Relaxed surfaces of HfCe8Pt2O20 (C2)

Miller indices refer to the conventional cell with roughly a = 19.8 Å, b = 5.4 Å, c = 7.7 Å, beta = 100.6°. A slab's termination, or an adsorbate's site, needn't be the most stable one. Unless it was free, the lattice is the bulk crystal's, which may come from another functional.

A (510) slab (24 Ce, 3 Hf, 60 O and 6 Pt atoms), relaxed in r2SCAN+U with the first 31 atoms held:
93
Lattice="7.7446 0 0 -1.8006 16.7303 0 0 0 23.8083" pbc="T T F"
O 2.158 12.393 9.616
O 5.932 5.591 9.746
O 0.011 2.254 9.792
O 3.981 2.266 9.782
O 1.985 5.847 9.821
Pt 4.918 7.3 9.834
O 0.469 8.867 9.883
O 3.675 8.883 9.906
O 5.956 12.382 9.883
O 0.162 15.701 9.852
O 4.132 15.687 9.861
Ce 3.889 4.47 10.544
Ce 2.009 1.213 10.599
Ce 5.879 1.156 10.558
Ce 0.092 4.537 10.607
Ce 4.051 11.228 10.606
Ce 2.135 14.589 10.587
Hf 2.072 7.729 10.716
Ce 0.255 11.266 10.689
Ce 6.009 14.609 10.655
O 1.992 3.442 11.133
O 3.896 0.059 11.393
O 5.873 3.484 11.362
O 3.913 6.654 11.427
Pt -0.774 8.427 11.406
O 6.015 10.176 11.361
O 4.022 13.419 11.385
O 0.247 13.467 11.425
O 0.122 0.082 11.451
O 0.231 6.711 11.506
O 2.151 10.379 11.475
O 5.936 9.921 6.541
O 3.923 0.137 6.642
O 3.974 6.674 6.613
O 0.076 0.143 6.732
O 1.99 3.373 6.686
O 5.892 3.413 6.745
O -0.007 6.639 6.686
O 1.945 10.217 6.735
Pt 4.924 11.64 6.691
O 3.659 13.226 6.828
O 0.565 13.367 6.787
Ce 5.907 5.586 7.412
Ce 3.871 8.81 7.36
Ce 0.083 2.266 7.474
Ce 3.925 2.288 7.452
Ce 1.983 5.619 7.455
Ce 0.066 8.974 7.478
Ce 0.271 15.745 7.51
Ce 4.043 15.689 7.507
Hf 2.061 12.113 7.558
O 1.993 7.822 8
O 5.865 7.904 8.21
O 3.972 11.005 8.243
Pt -0.767 12.877 8.225
O 6.035 14.635 8.185
O 5.846 1.118 8.262
O 2.031 1.189 8.285
O 0.145 4.484 8.327
O 3.868 4.486 8.272
O 0.17 11.133 8.373
O 2.18 14.882 8.37
O 2.179 8.037 12.739
O 1.998 1.227 12.828
O 6.001 14.584 12.936
O 5.896 1.183 12.96
Pt 4.881 2.907 13.045
O 0.153 11.316 13.01
O 4.149 11.289 12.96
O 2.148 14.602 12.957
O 3.655 4.508 13.057
O 0.582 4.565 13.114
O 5.954 8.03 13.058
Hf 2.09 3.108 13.491
Ce 3.942 0.003 13.707
Ce 0.058 0.086 13.726
Ce 2.171 10.199 13.735
Ce 0.2 13.475 13.73
Ce 4.078 13.473 13.716
Ce 4.049 6.883 13.792
Ce 5.988 10.221 13.801
Ce 0.336 6.982 13.905
O 0.191 15.747 14.438
O 3.695 2.254 14.546
O 0.43 2.372 14.51
Pt 7.06 4.086 14.509
O 4.035 9.125 14.528
O 2.162 12.4 14.479
O 6.004 12.416 14.55
O 4.09 15.712 14.473
O 6.141 5.844 14.551
O 0.295 9.106 14.563
O 2.249 6.383 14.769

A (510) slab (24 Ce, 3 Hf, 60 O and 6 Pt atoms), relaxed in r2SCAN+U with the first 31 atoms held:
93
Lattice="7.7446 0 0 -1.8006 16.7303 0 0 0 23.8083" pbc="T T F"
O 5.936 9.921 6.54
O 3.923 0.137 6.641
O 3.974 6.674 6.612
O 0.076 0.143 6.731
O 1.99 3.373 6.685
O 5.892 3.413 6.744
O -0.007 6.639 6.685
O 1.945 10.217 6.734
Pt 4.924 11.64 6.69
O 3.659 13.226 6.827
O 0.565 13.367 6.786
Ce 5.907 5.586 7.411
Ce 3.871 8.81 7.358
Ce 0.083 2.266 7.473
Ce 3.925 2.288 7.451
Ce 1.983 5.619 7.454
Ce 0.066 8.974 7.477
Ce 0.271 15.745 7.508
Ce 4.043 15.689 7.506
Hf 2.061 12.113 7.557
O 1.993 7.822 7.998
O 5.865 7.904 8.209
O 3.972 11.005 8.242
Pt -0.767 12.877 8.224
O 6.035 14.635 8.183
O 5.846 1.118 8.261
O 2.031 1.189 8.283
O 0.145 4.484 8.326
O 3.868 4.486 8.271
O 0.17 11.133 8.371
O 2.18 14.882 8.369
O 2.188 12.384 9.608
O 0.033 2.272 9.798
O 3.961 2.298 9.798
O 5.934 5.587 9.755
O 1.981 5.77 9.847
Pt 4.912 7.302 9.844
O 0.149 15.723 9.83
O 4.162 15.689 9.814
O 0.473 8.864 9.855
O 3.668 8.888 9.876
O 5.913 12.4 9.862
Ce 2.001 1.147 10.553
Ce 5.883 1.172 10.579
Ce 3.913 4.487 10.592
Ce 0.064 4.56 10.624
Ce 4.062 11.242 10.614
Ce 2.15 14.586 10.578
Ce 5.998 14.596 10.626
Hf 2.07 7.706 10.671
Ce 0.25 11.281 10.679
O 3.972 0.035 11.365
O 0.031 0.084 11.439
O 1.96 3.35 11.376
O 5.911 3.501 11.443
O 3.907 6.646 11.432
Pt -0.761 8.445 11.402
O 6.027 10.192 11.377
O 0.253 13.473 11.415
O 4.019 13.478 11.415
O 0.247 6.725 11.518
O 2.149 10.454 11.478
O 2.19 8.071 12.692
O 2.006 1.127 12.83
O 4.163 11.307 12.949
O 6.019 14.585 12.925
O 5.874 1.174 12.986
O 0.149 11.329 13.007
O 2.128 14.604 12.958
Pt 4.881 2.905 13.087
O 3.67 4.517 13.103
O 5.975 8.045 13.053
O 0.605 4.631 13.197
Hf 2.067 3.077 13.463
Ce 0.054 0.073 13.723
Ce 2.176 10.219 13.728
Ce 0.198 13.488 13.737
Ce 4.083 13.488 13.731
Ce 2.125 16.721 13.714
Ce 4.066 6.908 13.808
Ce 5.997 10.242 13.816
Ce 0.348 7.006 13.921
O 0.385 2.353 14.449
O 3.671 2.223 14.542
Pt 7.04 4.089 14.522
O 4.053 9.145 14.524
O 2.172 12.396 14.482
O 0.188 15.711 14.479
O 4.093 15.686 14.48
O 6.16 5.871 14.578
O 0.307 9.129 14.567
O 6.003 12.423 14.565
O 2.278 6.475 14.797

A (510) slab with H2O added as an adsorbate (24 Ce, 2 H, 3 Hf, 61 O and 6 Pt atoms), relaxed in r2SCAN+U with the first 31 atoms held:
96
Lattice="7.7446 0 0 -1.8006 16.7303 0 0 0 23.8083" pbc="T T F"
O 5.936 9.921 6.54
O 3.923 0.137 6.641
O 3.974 6.674 6.612
O 0.076 0.143 6.731
O 1.99 3.373 6.685
O 5.892 3.413 6.744
O -0.007 6.639 6.685
O 1.945 10.217 6.734
Pt 4.924 11.64 6.69
O 3.659 13.226 6.827
O 0.565 13.367 6.786
Ce 5.907 5.586 7.411
Ce 3.871 8.81 7.358
Ce 0.083 2.266 7.473
Ce 3.925 2.288 7.451
Ce 1.983 5.619 7.454
Ce 0.066 8.974 7.477
Ce 0.271 15.745 7.508
Ce 4.043 15.689 7.506
Hf 2.061 12.113 7.557
O 1.993 7.822 7.998
O 5.865 7.904 8.209
O 3.972 11.005 8.242
Pt -0.767 12.877 8.224
O 6.035 14.635 8.183
O 5.846 1.118 8.261
O 2.031 1.189 8.283
O 0.145 4.484 8.326
O 3.868 4.486 8.271
O 0.17 11.133 8.371
O 2.18 14.882 8.369
O 2.188 12.383 9.609
O 0.036 2.265 9.797
O 3.952 2.289 9.787
O 5.931 5.591 9.757
O 1.981 5.773 9.845
Pt 4.911 7.306 9.841
O 0.15 15.72 9.832
O 4.166 15.689 9.819
O 0.472 8.869 9.855
O 3.668 8.892 9.875
O 5.915 12.401 9.864
Ce 2.006 1.152 10.559
Ce 5.885 1.175 10.575
Ce 3.906 4.489 10.581
Ce 0.065 4.561 10.639
Ce 4.062 11.24 10.616
Ce 2.151 14.583 10.576
Ce 6.003 14.598 10.631
Hf 2.07 7.708 10.67
Ce 0.25 11.278 10.677
O 3.967 0.029 11.369
O 1.952 3.352 11.37
O 5.899 3.482 11.405
O 3.905 6.653 11.426
Pt -0.761 8.445 11.4
O 6.025 10.191 11.38
O 0.255 13.47 11.419
O 4.022 13.475 11.418
O 0.046 0.092 11.453
O 0.246 6.727 11.513
O 2.146 10.448 11.479
O 2.189 8.063 12.693
O 2.032 1.157 12.856
O 6.022 14.583 12.931
O 5.863 1.181 12.981
Pt 4.864 2.915 13.037
O 5.973 8.028 13.047
O 0.147 11.323 13.009
O 4.163 11.301 12.951
O 2.134 14.603 12.957
O 3.665 4.534 13.073
O 0.561 4.614 13.187
Hf 2.048 3.119 13.459
Ce 0.066 0.089 13.731
Ce 2.165 10.206 13.726
Ce 0.2 13.484 13.738
Ce 4.085 13.481 13.729
Ce 2.138 16.714 13.699
Ce 4.061 6.913 13.796
Ce 6 10.232 13.812
Ce 0.338 6.96 13.915
O 0.392 2.33 14.473
O 4.052 9.135 14.524
O 2.169 12.394 14.481
O 0.203 15.717 14.473
O 4.088 15.697 14.475
O 3.714 2.326 14.596
Pt 7.025 4.054 14.594
O 6.155 5.874 14.626
O 0.3 9.111 14.559
O 6.003 12.418 14.566
O 2.281 6.444 14.796
H 4.852 3.013 15.598
O 5.642 3.453 16.057
H 5.304 4.292 16.399

A (510) slab with H2O added as an adsorbate (24 Ce, 2 H, 3 Hf, 61 O and 6 Pt atoms), relaxed in r2SCAN+U with the first 31 atoms held:
96
Lattice="7.7446 0 0 -1.8006 16.7303 0 0 0 23.8083" pbc="T T F"
O 5.936 9.921 6.54
O 3.923 0.137 6.641
O 3.974 6.674 6.612
O 0.076 0.143 6.731
O 1.99 3.373 6.685
O 5.892 3.413 6.744
O -0.007 6.639 6.685
O 1.945 10.217 6.734
Pt 4.924 11.64 6.69
O 3.659 13.226 6.827
O 0.565 13.367 6.786
Ce 5.907 5.586 7.411
Ce 3.871 8.81 7.358
Ce 0.083 2.266 7.473
Ce 3.925 2.288 7.451
Ce 1.983 5.619 7.454
Ce 0.066 8.974 7.477
Ce 0.271 15.745 7.508
Ce 4.043 15.689 7.506
Hf 2.061 12.113 7.557
O 1.993 7.822 7.998
O 5.865 7.904 8.209
O 3.972 11.005 8.242
Pt -0.767 12.877 8.224
O 6.035 14.635 8.183
O 5.846 1.118 8.261
O 2.031 1.189 8.283
O 0.145 4.484 8.326
O 3.868 4.486 8.271
O 0.17 11.133 8.371
O 2.18 14.882 8.369
O 2.188 12.384 9.608
O 0.032 2.264 9.8
O 3.947 2.283 9.785
O 5.926 5.587 9.758
O 1.979 5.773 9.845
Pt 4.909 7.305 9.841
O 0.149 15.723 9.834
O 4.172 15.692 9.825
O 0.472 8.872 9.85
O 3.668 8.892 9.874
O 5.915 12.405 9.864
Ce 2.01 1.151 10.569
Ce 5.885 1.173 10.574
Ce 3.899 4.492 10.571
Ce 0.059 4.569 10.638
Ce 4.063 11.237 10.617
Ce 2.152 14.573 10.57
Ce 6.007 14.597 10.638
Hf 2.069 7.709 10.672
Ce 0.248 11.276 10.676
O 3.964 0.016 11.37
O 1.944 3.355 11.36
O 5.871 3.467 11.404
O 3.903 6.65 11.425
Pt -0.767 8.452 11.392
O 6.02 10.197 11.374
O 0.254 13.468 11.416
O 4.026 13.468 11.418
O 0.065 0.106 11.473
O 0.24 6.736 11.499
O 2.145 10.449 11.478
O 2.185 8.061 12.691
O 2.071 1.201 12.894
O 2.138 14.586 12.948
O 6.025 14.583 12.935
O 5.855 1.185 12.982
Pt 4.862 2.926 13.038
O 5.963 8.038 13.037
O 0.142 11.321 13.008
O 4.161 11.293 12.955
O 3.652 4.538 13.068
O 0.525 4.616 13.125
Hf 2.003 3.186 13.435
Ce 0.081 0.116 13.742
Ce 2.159 10.196 13.728
Ce 0.197 13.473 13.737
Ce 4.092 13.466 13.729
Ce 2.158 16.668 13.683
Ce 4.06 6.902 13.807
Ce 5.998 10.22 13.816
Ce 0.325 6.944 13.906
O 0.368 2.34 14.456
O 4.043 9.122 14.527
O 2.165 12.388 14.479
O 0.221 15.716 14.459
O 4.073 15.692 14.462
Pt 6.986 4.057 14.596
O 6.131 5.88 14.586
O 0.292 9.108 14.55
O 6 12.415 14.566
O 3.734 2.393 14.665
O 2.253 6.408 14.771
H 4.377 2.816 15.352
O 5.678 3.404 15.989
H 5.475 4.177 16.53

A (510) slab with H2O added as an adsorbate (24 Ce, 2 H, 3 Hf, 61 O and 6 Pt atoms), relaxed in r2SCAN+U with the first 31 atoms held:
96
Lattice="7.7446 0 0 -1.8006 16.7303 0 0 0 23.8083" pbc="T T F"
O 5.936 9.921 6.54
O 3.923 0.137 6.641
O 3.974 6.674 6.612
O 0.076 0.143 6.731
O 1.99 3.373 6.685
O 5.892 3.413 6.744
O -0.007 6.639 6.685
O 1.945 10.217 6.734
Pt 4.924 11.64 6.69
O 3.659 13.226 6.827
O 0.565 13.367 6.786
Ce 5.907 5.586 7.411
Ce 3.871 8.81 7.358
Ce 0.083 2.266 7.473
Ce 3.925 2.288 7.451
Ce 1.983 5.619 7.454
Ce 0.066 8.974 7.477
Ce 0.271 15.745 7.508
Ce 4.043 15.689 7.506
Hf 2.061 12.113 7.557
O 1.993 7.822 7.998
O 5.865 7.904 8.209
O 3.972 11.005 8.242
Pt -0.767 12.877 8.224
O 6.035 14.635 8.183
O 5.846 1.118 8.261
O 2.031 1.189 8.283
O 0.145 4.484 8.326
O 3.868 4.486 8.271
O 0.17 11.133 8.371
O 2.18 14.882 8.369
O 2.193 12.349 9.623
O 0.048 2.285 9.791
O 3.91 2.33 9.845
O 5.93 5.584 9.756
Pt 4.923 7.305 9.846
O 0.151 15.731 9.834
O 4.174 15.691 9.801
O 1.976 5.804 9.858
O 0.438 8.783 9.858
O 3.683 8.872 9.87
O 5.927 12.37 9.866
Ce 1.993 1.155 10.581
Ce 5.884 1.165 10.572
Ce 3.878 4.536 10.601
Ce 0.045 4.58 10.576
Ce 4.08 11.206 10.608
Ce 2.154 14.575 10.569
Ce 6.009 14.578 10.614
Ce 0.27 11.235 10.683
Hf 2.065 7.768 10.786
O 3.991 0.034 11.344
O 0.039 0.098 11.428
O 5.891 3.487 11.413
O 3.911 6.68 11.443
O 6.071 10.131 11.376
O 2.155 10.276 11.441
O 0.265 13.45 11.394
O 4.03 13.482 11.389
O 1.858 3.447 11.53
Pt -0.72 8.375 11.467
O 0.28 6.63 11.661
O 2.077 1.108 12.831
O 2.204 8.013 12.808
O 4.169 11.319 12.889
O 2.132 14.591 12.928
O 6.043 14.579 12.899
O 5.858 1.152 12.967
O 0.204 11.323 12.989
Pt 4.914 2.903 13.089
O 3.736 4.525 13.109
O 6.066 8.066 13.161
Hf 2.103 3.107 13.568
Ce 0.077 0.06 13.701
Ce 0.222 13.475 13.719
Ce 4.094 13.481 13.707
Ce 2.135 16.683 13.712
Ce 2.22 10.203 13.751
Ce 6.027 10.259 13.833
Ce 4.174 6.902 13.869
Ce 0.419 7.014 14.126
O 0.325 2.261 14.307
Pt 7.03 4.004 14.251
O 1.111 4.749 14.335
O 6.226 5.815 14.439
O 3.714 2.228 14.55
O 4.145 9.267 14.536
O 2.21 12.405 14.474
O 6.027 12.427 14.542
O 0.217 15.685 14.48
O 4.091 15.659 14.457
O 0.385 9.171 14.626
O 2.619 6.76 15.097
H 1.479 6.509 16.518
O 0.512 6.593 16.662
H 0.186 5.701 16.813

A (510) slab with H2O added as an adsorbate (24 Ce, 2 H, 3 Hf, 61 O and 6 Pt atoms), relaxed in r2SCAN+U with the first 31 atoms held:
96
Lattice="7.7446 0 0 -1.8006 16.7303 0 0 0 23.8083" pbc="T T F"
O 2.249 6.383 6.54
O 0.295 9.106 6.746
O 3.695 2.254 6.763
O 0.43 2.372 6.799
Pt 7.06 4.086 6.8
O 6.141 5.844 6.758
O 4.035 9.125 6.782
O 2.162 12.4 6.831
O 6.004 12.416 6.76
O 4.09 15.712 6.836
O 0.191 15.747 6.871
Ce 0.336 6.982 7.404
Ce 4.049 6.883 7.518
Ce 5.988 10.221 7.509
Ce 3.942 0.003 7.603
Ce 0.058 0.086 7.583
Ce 2.171 10.199 7.575
Ce 0.2 13.475 7.579
Ce 4.078 13.473 7.593
Hf 2.09 3.108 7.819
O 0.582 4.565 8.195
Pt 4.881 2.907 8.265
O 3.655 4.508 8.252
O 5.954 8.03 8.252
O 0.153 11.316 8.3
O 5.896 1.183 8.35
O 4.149 11.289 8.35
O 2.148 14.602 8.353
O 6.001 14.584 8.374
O 1.998 1.227 8.482
O 2.179 8.037 8.571
O 0.248 6.739 9.813
O 2.146 10.484 9.827
O 3.966 0.03 9.946
O 0.073 0.073 9.874
O 5.922 3.477 9.889
O 3.878 6.639 9.853
Pt -0.768 8.458 9.891
O 6.025 10.209 9.928
O 0.257 13.482 9.91
O 4.018 13.477 9.919
O 1.982 3.35 9.952
Ce 0.253 11.287 10.64
Ce 5.899 1.175 10.722
Ce 0.074 4.54 10.653
Ce 3.909 4.472 10.697
Hf 2.062 7.661 10.682
Ce 4.06 11.239 10.702
Ce 6.01 14.599 10.703
Ce 2.018 1.157 10.758
Ce 2.172 14.594 10.777
O 1.983 5.689 11.415
Pt 4.909 7.291 11.414
O 0.465 8.904 11.411
O 3.695 8.9 11.366
O 0.054 2.273 11.501
O 3.968 2.289 11.51
O 5.927 5.581 11.523
O 5.893 12.419 11.48
O 0.182 15.706 11.535
O 4.188 15.73 11.497
O 2.193 12.375 11.743
O 2.049 1.207 13.038
O 0.109 4.493 12.97
O 3.9 4.497 13.016
O 5.854 7.871 13.042
O 0.136 11.12 12.953
O 2.254 14.894 13.021
O 5.858 1.212 13.055
O 2.017 7.719 13.055
O 3.99 10.971 13.103
Pt -0.788 12.874 13.13
O 6.047 14.649 13.219
Ce 0.094 2.317 13.817
Ce 3.932 2.331 13.842
Ce 1.988 5.588 13.818
Ce 0.061 8.903 13.794
Hf 2.02 12.001 13.773
Ce 0.315 15.746 13.834
Ce 5.905 5.574 13.867
Ce 3.858 8.751 13.873
Ce 4.106 15.847 13.86
O 1.933 10.062 14.515
O 0.584 13.333 14.533
O 0.091 0.229 14.567
O 1.992 3.43 14.607
O 5.895 3.473 14.593
O 0.029 6.663 14.58
O 3.92 0.225 14.685
O 3.929 6.683 14.671
Pt 4.932 11.42 14.727
O 6.051 9.799 14.807
O 3.553 12.895 14.769
H 3.723 13.949 15.734
O 3.948 14.891 16.135
H 3.222 15.159 16.704

A (510) slab with H2O added as an adsorbate (24 Ce, 2 H, 3 Hf, 61 O and 6 Pt atoms), relaxed in r2SCAN+U with the first 31 atoms held:
96
Lattice="7.7446 0 0 -1.8006 16.7303 0 0 0 23.8083" pbc="T T F"
O 2.249 6.383 6.54
O 0.295 9.106 6.746
O 3.695 2.254 6.763
O 0.43 2.372 6.799
Pt 7.06 4.086 6.8
O 6.141 5.844 6.758
O 4.035 9.125 6.782
O 2.162 12.4 6.831
O 6.004 12.416 6.76
O 4.09 15.712 6.836
O 0.191 15.747 6.871
Ce 0.336 6.982 7.404
Ce 4.049 6.883 7.518
Ce 5.988 10.221 7.509
Ce 3.942 0.003 7.603
Ce 0.058 0.086 7.583
Ce 2.171 10.199 7.575
Ce 0.2 13.475 7.579
Ce 4.078 13.473 7.593
Hf 2.09 3.108 7.819
O 0.582 4.565 8.195
Pt 4.881 2.907 8.265
O 3.655 4.508 8.252
O 5.954 8.03 8.252
O 0.153 11.316 8.3
O 5.896 1.183 8.35
O 4.149 11.289 8.35
O 2.148 14.602 8.353
O 6.001 14.584 8.374
O 1.998 1.227 8.482
O 2.179 8.037 8.571
O 0.253 6.739 9.815
O 2.152 10.447 9.822
O 3.966 0.032 9.947
O 0.033 0.07 9.889
O 5.916 3.471 9.9
O 3.881 6.641 9.859
Pt -0.765 8.456 9.89
O 6.03 10.207 9.925
O 0.262 13.491 9.888
O 4.037 13.479 9.909
O 1.979 3.355 9.959
Ce 0.274 11.28 10.624
Ce 0.073 4.547 10.671
Ce 3.913 4.479 10.703
Hf 2.07 7.682 10.686
Ce 4.071 11.228 10.693
Ce 6.002 14.603 10.689
Ce 2.006 1.167 10.753
Ce 5.882 1.168 10.751
Ce 2.137 14.581 10.758
O 1.989 5.713 11.432
Pt 4.923 7.293 11.414
O 0.457 8.909 11.417
O 3.717 8.898 11.355
O 5.978 12.429 11.448
O 0.04 2.273 11.519
O 3.964 2.286 11.524
O 5.937 5.581 11.524
O 0.153 15.744 11.505
O 4.115 15.666 11.558
O 2.223 12.378 11.672
O 0.245 11.158 12.946
O 2.037 1.218 13.044
O 0.115 4.506 12.985
O 3.913 4.503 13.014
O 5.892 7.885 13.03
O 3.974 11.017 13.035
O 2.09 14.753 13.033
O 5.849 1.154 13.062
O 2.029 7.771 13.076
Pt -0.748 12.868 13.095
O 6.049 14.625 13.178
Hf 2.21 12.041 13.705
Ce 0.072 2.299 13.827
Ce 3.953 2.324 13.841
Ce 2.01 5.62 13.818
Ce 0.074 8.951 13.79
Ce 4.002 15.641 13.835
Ce 0.229 15.819 13.824
Ce 5.913 5.606 13.866
Ce 3.909 8.842 13.871
O 2.011 10.143 14.525
O 3.694 13.243 14.501
O 3.924 0.127 14.645
O 0.114 0.171 14.577
O 2.012 3.424 14.595
O 5.895 3.444 14.578
O 0.041 6.707 14.58
O 3.972 6.704 14.649
O 5.96 9.878 14.711
Pt 4.986 11.648 14.672
O 0.48 13.213 14.715
H -0.138 12.87 15.426
O 6.103 12.373 16.157
H 6.276 11.632 16.748

A (510) slab with H2O added as an adsorbate (24 Ce, 2 H, 3 Hf, 61 O and 6 Pt atoms), relaxed in r2SCAN+U with the first 31 atoms held:
96
Lattice="7.7446 0 0 -1.8006 16.7303 0 0 0 23.8083" pbc="T T F"
O 2.249 6.383 6.54
O 0.295 9.106 6.746
O 3.695 2.254 6.763
O 0.43 2.372 6.799
Pt 7.06 4.086 6.8
O 6.141 5.844 6.758
O 4.035 9.125 6.782
O 2.162 12.4 6.831
O 6.004 12.416 6.76
O 4.09 15.712 6.836
O 0.191 15.747 6.871
Ce 0.336 6.982 7.404
Ce 4.049 6.883 7.518
Ce 5.988 10.221 7.509
Ce 3.942 0.003 7.603
Ce 0.058 0.086 7.583
Ce 2.171 10.199 7.575
Ce 0.2 13.475 7.579
Ce 4.078 13.473 7.593
Hf 2.09 3.108 7.819
O 0.582 4.565 8.195
Pt 4.881 2.907 8.265
O 3.655 4.508 8.252
O 5.954 8.03 8.252
O 0.153 11.316 8.3
O 5.896 1.183 8.35
O 4.149 11.289 8.35
O 2.148 14.602 8.353
O 6.001 14.584 8.374
O 1.998 1.227 8.482
O 2.179 8.037 8.571
O 0.252 6.734 9.81
O 2.153 10.449 9.826
O 3.97 0.034 9.945
O 0.041 0.074 9.882
O 5.916 3.474 9.901
O 3.885 6.644 9.862
Pt -0.768 8.451 9.892
O 6.025 10.2 9.926
O 0.262 13.486 9.884
O 4.026 13.477 9.906
O 1.979 3.358 9.962
Ce 0.265 11.279 10.62
Ce 5.887 1.168 10.743
Ce 0.074 4.547 10.673
Ce 3.911 4.479 10.707
Hf 2.068 7.685 10.673
Ce 4.064 11.236 10.707
Ce 6.008 14.6 10.686
Ce 2.009 1.16 10.758
Ce 2.144 14.582 10.75
O 1.986 5.722 11.437
Pt 4.916 7.299 11.426
O 0.459 8.894 11.418
O 3.704 8.903 11.373
O 5.949 12.425 11.432
O 0.046 2.267 11.52
O 3.961 2.286 11.526
O 5.934 5.588 11.531
O 0.158 15.733 11.498
O 4.144 15.679 11.542
O 2.213 12.383 11.695
O 0.207 11.136 12.917
O 0.115 4.499 12.983
O 3.906 4.502 13.018
O 5.87 7.897 13.048
O 2.134 14.806 13
O 2.042 1.195 13.054
O 5.849 1.157 13.055
O 2.023 7.778 13.107
O 3.973 11.004 13.085
Pt -0.734 12.872 13.072
O 6.069 14.629 13.178
Hf 2.113 12.097 13.744
Ce 0.075 2.284 13.828
Ce 3.948 2.314 13.842
Ce 2.001 5.612 13.822
Ce 0.071 8.955 13.788
Ce 4.03 15.674 13.824
Ce 0.262 15.77 13.83
Ce 5.909 5.597 13.869
Ce 3.882 8.832 13.884
O 1.965 10.169 14.546
O 3.688 13.23 14.491
O 0.087 0.161 14.583
O 2.006 3.413 14.598
O 5.893 3.44 14.579
O 0.029 6.689 14.583
Pt 4.994 11.656 14.637
O 0.503 13.225 14.645
O 3.943 0.126 14.662
O 3.957 6.703 14.662
O 5.99 9.902 14.74
H -0.643 12.716 15.647
O 6.266 12.38 16.145
H -1.193 11.581 16.607

A (510) slab with NH3 added as an adsorbate (24 Ce, 3 H, 3 Hf, 1 N, 60 O and 6 Pt atoms), relaxed in r2SCAN+U with the first 31 atoms held:
97
Lattice="7.7446 0 0 -1.8006 16.7303 0 0 0 23.8083" pbc="T T F"
O 5.936 9.921 6.54
O 3.923 0.137 6.641
O 3.974 6.674 6.612
O 0.076 0.143 6.731
O 1.99 3.373 6.685
O 5.892 3.413 6.744
O -0.007 6.639 6.685
O 1.945 10.217 6.734
Pt 4.924 11.64 6.69
O 3.659 13.226 6.827
O 0.565 13.367 6.786
Ce 5.907 5.586 7.411
Ce 3.871 8.81 7.358
Ce 0.083 2.266 7.473
Ce 3.925 2.288 7.451
Ce 1.983 5.619 7.454
Ce 0.066 8.974 7.477
Ce 0.271 15.745 7.508
Ce 4.043 15.689 7.506
Hf 2.061 12.113 7.557
O 1.993 7.822 7.998
O 5.865 7.904 8.209
O 3.972 11.005 8.242
Pt -0.767 12.877 8.224
O 6.035 14.635 8.183
O 5.846 1.118 8.261
O 2.031 1.189 8.283
O 0.145 4.484 8.326
O 3.868 4.486 8.271
O 0.17 11.133 8.371
O 2.18 14.882 8.369
O 2.195 12.363 9.614
O 0.046 2.282 9.795
O 3.904 2.327 9.848
O 5.931 5.588 9.754
Pt 4.924 7.308 9.847
O 0.15 15.732 9.834
O 4.173 15.694 9.802
O 1.978 5.786 9.851
O 0.46 8.793 9.862
O 3.676 8.876 9.879
O 5.926 12.376 9.866
Ce 1.989 1.156 10.583
Ce 5.883 1.163 10.571
Ce 3.878 4.525 10.603
Ce 0.04 4.581 10.583
Ce 4.084 11.216 10.611
Ce 2.154 14.575 10.569
Ce 6.01 14.582 10.615
Ce 0.272 11.247 10.685
Hf 2.069 7.738 10.76
O 3.988 0.032 11.347
O 0.038 0.098 11.431
O 5.882 3.487 11.411
O 3.919 6.662 11.436
O 6.083 10.133 11.37
O 0.264 13.456 11.398
O 4.031 13.485 11.392
O 1.846 3.452 11.543
Pt -0.705 8.38 11.468
O 2.166 10.358 11.458
O 0.295 6.629 11.656
O 2.078 1.111 12.835
O 2.229 8.05 12.768
O 4.196 11.325 12.902
O 2.134 14.591 12.935
O 6.042 14.581 12.902
O 5.851 1.153 12.964
O 0.195 11.328 13.001
Pt 4.905 2.904 13.089
O 3.727 4.527 13.112
O 6.073 8.085 13.154
Hf 2.091 3.115 13.58
Ce 0.074 0.061 13.704
Ce 0.221 13.478 13.728
Ce 4.102 13.484 13.712
Ce 2.132 16.682 13.71
Ce 4.196 6.913 13.837
Ce 2.232 10.212 13.751
Ce 6.039 10.262 13.836
Ce 0.471 7.002 14.144
Pt 7.023 4.002 14.226
O 0.313 2.252 14.305
O 1.102 4.733 14.407
O 6.223 5.812 14.393
O 2.218 12.4 14.483
O 0.217 15.686 14.487
O 4.093 15.664 14.465
O 3.708 2.234 14.551
O 0.412 9.174 14.65
O 4.165 9.268 14.556
O 6.038 12.445 14.565
O 2.595 6.771 15.031
N 0.278 6.744 16.747
H 1.259 6.535 16.915
H -0.281 5.947 17.029
H 0.016 7.542 17.314
